Relaxed structures from a DFT study of P on Ge's site at the 30° Shockley partial in Ge (Fd-3m)

They can include metastable forms and reference structures, such as a clean host or a free molecule. Learned potentials proposed many of the starting structures, and made any amorphous part.

The defect in the dipole's cell (Ge575P, charge +1), relaxed in r2SCAN:
576
Lattice="21.4749 -19.7064 0.976 20.3655 19.7064 -0.8394 0 0 16.0607" pbc="T T T"
Ge 12.515 9.426 -0.34
Ge 28.772 10.255 -0.279
Ge 17.225 6.145 -0.164
Ge 26.493 6.962 -0.191
Ge 26.474 9.412 -0.198
Ge 14.856 10.234 -0.216
Ge 14.884 12.704 -0.189
Ge 21.939 2.86 -0.056
Ge 17.278 3.687 -0.095
Ge 24.24 3.687 -0.083
Ge 24.187 6.141 -0.138
Ge 19.547 6.959 -0.135
Ge 19.527 9.416 -0.149
Ge 21.847 10.233 -0.145
Ge 21.855 12.691 -0.113
Ge 17.224 13.515 -0.123
Ge 24.17 13.511 -0.141
Ge 24.206 15.969 -0.074
Ge 17.284 15.976 -0.042
Ge 19.623 16.807 -0.019
Ge 19.743 -0.418 0.085
Ge 15.199 0.406 0.072
Ge 22.041 0.405 0.061
Ge 12.934 -0.428 0.153
Ge 12.969 -2.899 0.287
Ge 26.879 -2.873 0.269
Ge 29.33 -6.942 0.422
Ge 10.748 -6.301 0.461
Ge 31.661 -6.075 0.51
Ge 10.741 -3.895 0.46
Ge 31.68 -3.563 0.465
Ge 8.411 -7.021 0.585
Ge 6.142 -2.896 0.703
Ge 34.054 -2.824 0.885
Ge 6.202 -0.41 0.879
Ge 3.946 0.428 0.979
Ge 41.293 -0.426 1.113
Ge 39.009 0.418 1.176
Ge 4.232 2.886 1.205
Ge 6.602 3.688 1.283
Ge 34.278 -0.382 1.362
Ge 6.648 6.156 1.368
Ge 34.569 3.773 1.502
Ge 34.588 6.212 1.543
Ge 8.997 6.942 1.578
Ge 11.345 10.278 1.634
Ge 32.266 3.005 1.728
Ge 13.712 6.139 1.745
Ge 29.959 7.014 1.675
Ge 29.945 9.452 1.696
Ge 9.599 -0.653 1.795
Ge 11.434 2.811 1.753
Ge 13.754 3.673 1.831
Ge 27.674 6.143 1.795
Ge 16.041 6.959 1.828
Ge 16.031 9.423 1.807
Ge 25.315 10.225 1.82
Ge 25.315 12.675 1.846
Ge 18.457 2.863 1.937
Ge 25.417 2.865 1.921
Ge 20.77 3.681 1.941
Ge 27.715 3.681 1.851
Ge 20.713 6.137 1.882
Ge 23.026 6.955 1.872
Ge 23.004 9.409 1.859
Ge 18.36 10.236 1.855
Ge 18.377 12.698 1.888
Ge 20.704 13.516 1.905
Ge 30.12 -0.403 1.996
Ge 25.562 0.413 2.011
Ge 20.754 15.975 1.981
Ge 23.077 16.805 1.959
Ge 16.286 -0.419 2.133
Ge 23.257 -0.421 2.05
Ge 11.749 0.384 2.134
Ge 18.586 0.409 2.09
Ge 18.766 -16.816 2.197
Ge 21.089 -15.986 2.175
Ge 21.139 -13.527 2.249
Ge 21.064 -3.691 2.207
Ge 16.42 -2.875 2.225
Ge 23.377 -2.874 2.212
Ge 16.53 -12.684 2.309
Ge 23.466 -12.709 2.264
Ge 16.526 -10.235 2.334
Ge 23.48 -10.247 2.296
Ge 18.838 -9.418 2.293
Ge 25.81 -9.434 2.343
Ge 18.812 -6.964 2.279
Ge 25.796 -6.97 2.321
Ge 14.173 -6.164 2.347
Ge 21.125 -6.147 2.267
Ge 14.128 -3.71 2.292
Ge 28.084 -3.684 2.317
Ge 28.125 -6.149 2.402
Ge 9.582 -3.01 2.434
Ge 30.405 -2.826 2.399
Ge 32.256 0.647 2.358
Ge 30.493 -10.276 2.507
Ge 11.898 -9.459 2.458
Ge 11.882 -7.02 2.481
Ge 32.844 -6.937 2.563
Ge 7.256 -6.218 2.613
Ge 7.277 -3.779 2.657
Ge 35.195 -6.163 2.782
Ge 7.577 0.375 2.803
Ge 35.245 -3.698 2.875
Ge 37.613 -2.895 2.95
Ge 2.829 -0.428 2.979
Ge 0.545 0.416 3.042
Ge 37.9 -0.438 3.18
Ge 35.647 0.404 3.285
Ge 7.8 2.824 3.272
Ge 35.703 2.888 3.455
Ge 10.175 6.083 3.622
Ge 33.433 7.015 3.57
Ge 10.171 3.585 3.685
Ge 31.102 3.89 3.698
Ge 31.096 6.296 3.694
Ge 12.51 6.943 3.723
Ge 12.514 9.429 3.675
Ge 28.791 10.236 3.735
Ge 26.51 6.957 3.816
Ge 26.483 9.411 3.812
Ge 14.853 10.242 3.801
Ge 14.875 12.713 3.831
Ge 14.949 2.856 3.884
Ge 28.875 2.891 3.861
Ge 17.272 3.68 3.923
Ge 24.254 3.682 3.929
Ge 17.218 6.14 3.853
Ge 24.202 6.137 3.874
Ge 19.542 6.955 3.881
Ge 19.526 9.415 3.865
Ge 21.847 10.233 3.87
Ge 21.861 12.692 3.9
Ge 17.216 13.518 3.9
Ge 24.18 13.511 3.872
Ge 24.226 15.971 3.937
Ge 28.904 0.423 3.974
Ge 21.951 2.86 3.956
Ge 17.27 15.979 3.985
Ge 19.607 16.807 4.004
Ge 19.798 -0.415 4.084
Ge 26.643 -0.418 4.071
Ge 15.075 0.404 4.122
Ge 22.098 0.407 4.059
Ge 22.219 -16.819 4.175
Ge 17.639 -15.978 4.231
Ge 24.559 -15.988 4.197
Ge 17.593 -3.694 4.232
Ge 24.557 -3.7 4.242
Ge 19.896 -2.87 4.203
Ge 12.767 -0.454 4.232
Ge 17.674 -13.521 4.296
Ge 24.619 -13.527 4.276
Ge 19.989 -12.701 4.267
Ge 26.959 -12.716 4.341
Ge 19.993 -10.243 4.297
Ge 22.313 -9.428 4.3
Ge 15.346 -6.97 4.342
Ge 22.29 -6.97 4.284
Ge 24.612 -6.157 4.312
Ge 17.651 -6.148 4.288
Ge 12.971 -2.902 4.309
Ge 26.872 -2.866 4.281
Ge 13.07 -10.261 4.434
Ge 26.985 -10.246 4.365
Ge 15.369 -9.42 4.351
Ge 29.334 -6.95 4.436
Ge 29.324 -9.434 4.486
Ge 10.701 -6.173 4.486
Ge 31.672 -6.096 4.534
Ge 10.683 -3.71 4.492
Ge 31.692 -3.604 4.473
Ge 8.408 -7.022 4.602
Ge 6.185 -2.926 4.71
Ge 6.398 -0.459 4.825
Ge 34.08 -2.855 4.878
Ge 4.095 0.406 4.944
Ge 32.314 0.637 4.924
Ge 41.228 -0.428 5.177
Ge 4.254 2.876 5.209
Ge 34.45 -0.423 5.259
Ge 38.943 0.415 5.253
Ge 6.615 3.678 5.278
Ge 6.656 6.148 5.372
Ge 34.588 3.78 5.482
Ge 32.295 2.988 5.602
Ge 34.595 6.216 5.551
Ge 9.002 6.939 5.589
Ge 29.956 7.017 5.741
Ge 29.946 9.454 5.74
Ge 11.345 10.271 5.654
Ge 11.403 2.795 5.783
Ge 13.7 6.13 5.766
Ge 27.665 6.155 5.826
Ge 16.033 6.951 5.843
Ge 16.027 9.417 5.82
Ge 25.317 10.216 5.833
Ge 30.266 -0.373 5.911
Ge 18.465 2.863 5.949
Ge 25.413 2.866 5.947
Ge 13.736 3.656 5.851
Ge 27.704 3.702 5.865
Ge 20.718 6.136 5.894
Ge 23.031 6.952 5.881
Ge 23.004 9.405 5.872
Ge 18.359 10.231 5.869
Ge 18.381 12.692 5.9
Ge 25.311 12.667 5.866
Ge 20.708 13.514 5.916
Ge 20.776 3.681 5.953
Ge 20.762 15.974 5.989
Ge 23.087 16.806 5.966
Ge 16.329 -0.42 6.099
Ge 23.225 -0.421 6.103
Ge 18.621 0.41 6.072
Ge 25.514 0.412 6.075
Ge 18.755 -16.817 6.222
Ge 21.08 -15.985 6.199
Ge 21.063 -3.693 6.224
Ge 16.426 -2.875 6.231
Ge 23.374 -2.875 6.227
Ge 21.134 -13.526 6.269
Ge 16.535 -12.681 6.318
Ge 23.46 -12.704 6.283
Ge 16.528 -10.232 6.348
Ge 23.48 -10.242 6.312
Ge 18.839 -9.418 6.31
Ge 18.81 -6.964 6.299
Ge 25.803 -6.963 6.334
Ge 21.122 -6.148 6.285
Ge 14.135 -3.712 6.313
Ge 28.1 -3.667 6.322
Ge 11.573 0.358 6.256
Ge 11.899 -9.463 6.445
Ge 25.811 -9.429 6.36
Ge 11.887 -7.026 6.444
Ge 14.179 -6.166 6.355
Ge 28.135 -6.138 6.41
Ge 30.433 -2.806 6.39
Ge 30.493 -10.281 6.522
Ge 32.839 -6.949 6.588
Ge 7.249 -6.225 6.634
Ge 9.549 -3 6.583
Ge 7.254 -3.788 6.705
Ge 35.184 -6.16 6.808
Ge 35.228 -3.69 6.905
Ge 2.896 -0.426 6.939
Ge 7.391 0.413 6.927
Ge 37.587 -2.887 6.977
Ge 0.609 0.415 7.016
Ge 37.741 -0.418 7.246
Ge 9.528 -0.647 7.257
Ge 7.764 2.846 7.306
Ge 35.44 0.451 7.362
Ge 35.657 2.916 7.477
Ge 10.166 6.087 7.643
Ge 33.435 7.013 7.582
Ge 10.153 3.592 7.707
Ge 31.157 3.699 7.691
Ge 31.143 6.163 7.699
Ge 12.504 6.943 7.743
Ge 12.513 9.429 7.694
Ge 26.498 6.955 7.841
Ge 26.476 9.407 7.833
Ge 14.854 10.235 7.815
Ge 28.773 10.253 7.751
Ge 14.882 12.705 7.84
Ge 29.06 0.444 7.938
Ge 14.964 2.856 7.894
Ge 28.87 2.891 7.869
Ge 17.279 3.687 7.934
Ge 24.246 3.684 7.946
Ge 17.225 6.145 7.866
Ge 24.191 6.138 7.893
Ge 19.547 6.958 7.894
Ge 19.528 9.416 7.881
Ge 21.848 10.232 7.884
Ge 21.855 12.69 7.916
Ge 17.222 13.516 7.908
Ge 24.171 13.509 7.888
Ge 21.944 2.859 7.976
Ge 17.281 15.977 7.989
Ge 24.206 15.967 7.956
Ge 19.621 16.807 8.013
Ge 19.753 -0.417 8.118
Ge 26.759 -0.418 8.053
Ge 15.2 0.407 8.101
Ge 22.055 0.404 8.094
Ge 22.234 -16.819 8.184
Ge 24.573 -15.991 8.202
Ge 17.584 -3.692 8.249
Ge 19.888 -2.872 8.219
Ge 12.935 -0.428 8.182
Ge 17.616 -15.982 8.251
Ge 17.662 -13.523 8.314
Ge 24.625 -13.529 8.284
Ge 19.981 -12.704 8.285
Ge 19.993 -10.245 8.313
Ge 22.314 -9.427 8.316
Ge 22.295 -6.968 8.298
Ge 24.618 -6.153 8.324
Ge 17.64 -6.148 8.305
Ge 24.562 -3.694 8.253
Ge 12.97 -2.9 8.317
Ge 26.884 -2.869 8.287
Ge 26.966 -12.725 8.351
Ge 26.986 -10.253 8.377
Ge 13.052 -10.245 8.45
Ge 15.363 -9.427 8.367
Ge 15.334 -6.976 8.361
Ge 29.327 -6.951 8.45
Ge 29.323 -9.436 8.5
Ge 10.748 -6.302 8.491
Ge 10.741 -3.895 8.49
Ge 31.671 -3.599 8.481
Ge 8.411 -7.022 8.616
Ge 31.661 -6.094 8.552
Ge 6.142 -2.897 8.733
Ge 34.038 -2.839 8.91
Ge 6.202 -0.411 8.91
Ge 3.946 0.427 9.01
Ge 41.285 -0.427 9.15
Ge 38.997 0.417 9.215
Ge 4.232 2.886 9.236
Ge 6.602 3.687 9.314
Ge 34.262 -0.393 9.383
Ge 6.648 6.155 9.399
Ge 34.565 3.769 9.53
Ge 34.586 6.209 9.572
Ge 8.997 6.941 9.61
Ge 29.96 7.012 9.702
Ge 29.945 9.451 9.727
Ge 11.344 10.277 9.673
Ge 9.599 -0.653 9.824
Ge 11.434 2.811 9.783
Ge 32.259 3.004 9.755
Ge 13.712 6.139 9.776
Ge 27.672 6.149 9.839
Ge 16.031 9.423 9.837
Ge 25.315 10.225 9.848
Ge 13.754 3.673 9.861
Ge 27.713 3.689 9.888
Ge 20.713 6.136 9.912
Ge 16.041 6.959 9.857
Ge 23.026 6.954 9.9
Ge 23.004 9.408 9.889
Ge 18.36 10.236 9.885
Ge 18.377 12.697 9.918
Ge 25.315 12.675 9.876
Ge 20.704 13.516 9.934
Ge 30.093 -0.413 10.039
Ge 25.57 0.413 10.05
Ge 18.458 2.863 9.966
Ge 25.418 2.866 9.957
Ge 20.77 3.68 9.97
Ge 20.754 15.974 10.011
Ge 23.077 16.804 9.989
Ge 23.264 -0.42 10.096
Ge 18.586 0.409 10.119
Ge 18.763 -16.817 10.228
Ge 21.087 -15.987 10.206
Ge 21.064 -3.691 10.237
Ge 23.376 -2.874 10.238
Ge 16.286 -0.419 10.163
Ge 11.749 0.384 10.163
Ge 21.138 -13.528 10.28
Ge 16.528 -12.687 10.339
Ge 23.465 -12.71 10.295
Ge 23.479 -10.248 10.326
Ge 18.837 -9.42 10.323
Ge 18.811 -6.965 10.31
Ge 25.794 -6.972 10.349
Ge 21.125 -6.148 10.297
Ge 14.128 -3.71 10.322
Ge 28.077 -3.689 10.338
Ge 16.42 -2.875 10.254
Ge 16.525 -10.237 10.364
Ge 25.809 -9.436 10.372
Ge 14.173 -6.164 10.377
Ge 28.123 -6.153 10.428
Ge 30.398 -2.835 10.409
Ge 32.229 0.638 10.366
Ge 30.492 -10.277 10.539
Ge 11.897 -9.459 10.488
Ge 11.882 -7.02 10.511
Ge 9.582 -3.01 10.464
Ge 32.84 -6.938 10.603
Ge 7.256 -6.218 10.643
Ge 7.277 -3.779 10.687
Ge 35.193 -6.167 10.814
Ge 7.578 0.375 10.833
Ge 35.242 -3.701 10.897
Ge 37.608 -2.896 10.982
Ge 2.83 -0.428 11.01
Ge 0.546 0.416 11.073
Ge 37.874 -0.437 11.22
Ge 35.607 0.399 11.325
Ge 7.801 2.823 11.303
Ge 35.697 2.884 11.483
Ge 33.433 7.015 11.599
Ge 10.172 3.585 11.716
Ge 31.106 3.896 11.728
Ge 10.176 6.082 11.653
Ge 31.095 6.303 11.724
Ge 12.516 9.426 11.707
Ge 12.511 6.94 11.755
Ge 26.505 6.967 11.85
Ge 26.48 9.418 11.845
Ge 14.853 10.24 11.832
Ge 28.789 10.237 11.764
Ge 14.948 2.855 11.913
Ge 28.882 2.905 11.909
Ge 17.218 6.14 11.883
Ge 24.199 6.14 11.906
Ge 19.541 6.956 11.91
Ge 19.526 9.415 11.895
Ge 21.847 10.233 11.899
Ge 14.877 12.712 11.861
Ge 21.862 12.692 11.929
Ge 17.217 13.516 11.929
Ge 24.18 13.512 11.901
Ge 28.913 0.42 12.027
Ge 21.947 2.862 11.988
Ge 17.271 3.68 11.952
Ge 24.249 3.685 11.959
Ge 17.27 15.977 12.014
Ge 24.227 15.971 11.966
Ge 19.607 16.806 12.034
Ge 19.792 -0.415 12.116
Ge 26.642 -0.427 12.128
Ge 22.09 0.408 12.091
Ge 22.22 -16.818 12.205
Ge 24.56 -15.988 12.228
Ge 19.894 -2.87 12.233
Ge 15.074 0.403 12.151
Ge 17.636 -15.981 12.262
Ge 17.671 -13.524 12.327
Ge 24.62 -13.526 12.306
Ge 19.987 -12.703 12.298
Ge 19.992 -10.245 12.328
Ge 22.313 -9.428 12.33
Ge 22.289 -6.97 12.315
Ge 24.612 -6.158 12.341
Ge 17.65 -6.149 12.318
Ge 17.591 -3.695 12.262
Ge 24.546 -3.701 12.27
Ge 12.971 -2.902 12.339
Ge 26.861 -2.873 12.3
Ge 12.766 -0.454 12.262
Ge 26.96 -12.715 12.372
Ge 26.985 -10.244 12.395
Ge 15.368 -9.421 12.381
Ge 15.345 -6.971 12.373
Ge 13.07 -10.261 12.464
Ge 29.325 -9.433 12.517
Ge 29.332 -6.948 12.463
Ge 10.7 -6.172 12.516
Ge 10.683 -3.709 12.522
Ge 31.69 -3.578 12.483
Ge 8.408 -7.021 12.632
Ge 31.664 -6.083 12.574
Ge 6.185 -2.926 12.739
Ge 34.081 -2.869 12.91
Ge 6.4 -0.459 12.855
Ge 4.098 0.406 12.973
Ge 32.279 0.64 12.951
Ge 41.227 -0.428 13.205
Ge 4.255 2.876 13.238
Ge 34.419 -0.44 13.317
Ge 38.941 0.416 13.281
Ge 6.616 3.678 13.308
Ge 6.657 6.149 13.403
Ge 34.582 3.762 13.513
Ge 32.271 2.996 13.65
Ge 34.585 6.205 13.581
Ge 9.002 6.939 13.619
Ge 11.345 10.273 13.684
Ge 11.403 2.794 13.813
Ge 13.701 6.126 13.796
Ge 29.954 7.021 13.771
Ge 16.029 9.416 13.85
Ge 29.944 9.458 13.77
P 30.25 -0.354 13.924
Ge 13.736 3.654 13.882
Ge 27.695 3.712 13.897
Ge 20.715 6.138 13.924
Ge 27.661 6.165 13.857
Ge 16.034 6.951 13.873
Ge 23.027 6.954 13.912
Ge 23.002 9.408 13.902
Ge 18.36 10.23 13.899
Ge 25.314 10.222 13.865
Ge 18.383 12.691 13.93
Ge 25.309 12.672 13.897
Ge 20.709 13.514 13.946
Ge 18.461 2.863 13.979
Ge 25.406 2.87 13.978
Ge 20.771 3.682 13.983
Ge 20.763 15.973 14.018
Ge 23.088 16.806 13.995
Ge 16.323 -0.42 14.128
Ge 23.212 -0.423 14.135
Ge 18.613 0.41 14.101
Ge 25.499 0.415 14.11
Ge 21.081 -15.983 14.229
Ge 18.756 -16.817 14.253
Ge 21.136 -13.523 14.299
Ge 16.528 -12.69 14.348
Ge 23.463 -12.699 14.314
Ge 23.484 -10.236 14.342
Ge 18.835 -9.422 14.34
Ge 18.807 -6.967 14.329
Ge 21.12 -6.15 14.316
Ge 14.133 -3.713 14.343
Ge 21.058 -3.694 14.255
Ge 28.08 -3.641 14.347
Ge 16.425 -2.876 14.261
Ge 23.369 -2.876 14.259
Ge 11.573 0.358 14.286
Ge 16.523 -10.238 14.379
Ge 25.817 -9.419 14.39
Ge 25.809 -6.949 14.365
Ge 14.178 -6.167 14.385
Ge 28.15 -6.123 14.44
Ge 30.422 -2.765 14.401
Ge 11.898 -9.462 14.476
Ge 11.886 -7.025 14.474
Ge 30.494 -10.28 14.553
Ge 32.84 -6.945 14.617
Ge 9.549 -2.999 14.614
Ge 7.248 -6.224 14.664
Ge 7.254 -3.787 14.735
Ge 35.187 -6.163 14.84
Ge 35.23 -3.694 14.941
Ge 37.59 -2.887 15.006
Ge 2.899 -0.425 14.967
Ge 0.613 0.417 15.041
Ge 7.391 0.413 14.958
Ge 9.528 -0.647 15.289
Ge 37.741 -0.418 15.272
Ge 7.764 2.846 15.336
Ge 35.44 0.452 15.4
Ge 35.658 2.917 15.511
Ge 33.437 7.014 15.614
Ge 10.153 3.592 15.738
Ge 31.16 3.713 15.739
Ge 10.167 6.086 15.673
Ge 31.142 6.175 15.731
Ge 12.505 6.941 15.771
Ge 29.077 0.43 15.947
Ge 14.964 2.855 15.925
Ge 28.881 2.89 15.879
Ge 26.755 -0.429 16.067
Ge 22.236 -16.817 16.212
Ge 24.574 -15.989 16.231
Ge 17.617 -15.981 16.281
Ge 17.662 -13.523 16.345
Ge 24.627 -13.527 16.314
Ge 19.982 -12.703 16.315
Ge 19.993 -10.245 16.343
Ge 22.314 -9.426 16.346
Ge 22.295 -6.967 16.329
Ge 17.639 -6.149 16.335
Ge 17.583 -3.693 16.279
Ge 24.556 -3.694 16.286
Ge 19.886 -2.872 16.251
Ge 26.968 -12.721 16.38
Ge 26.989 -10.248 16.408
Ge 15.362 -9.428 16.398
Ge 15.333 -6.977 16.391
Ge 24.619 -6.152 16.357
Ge 13.052 -10.244 16.48
Ge 29.326 -9.43 16.529
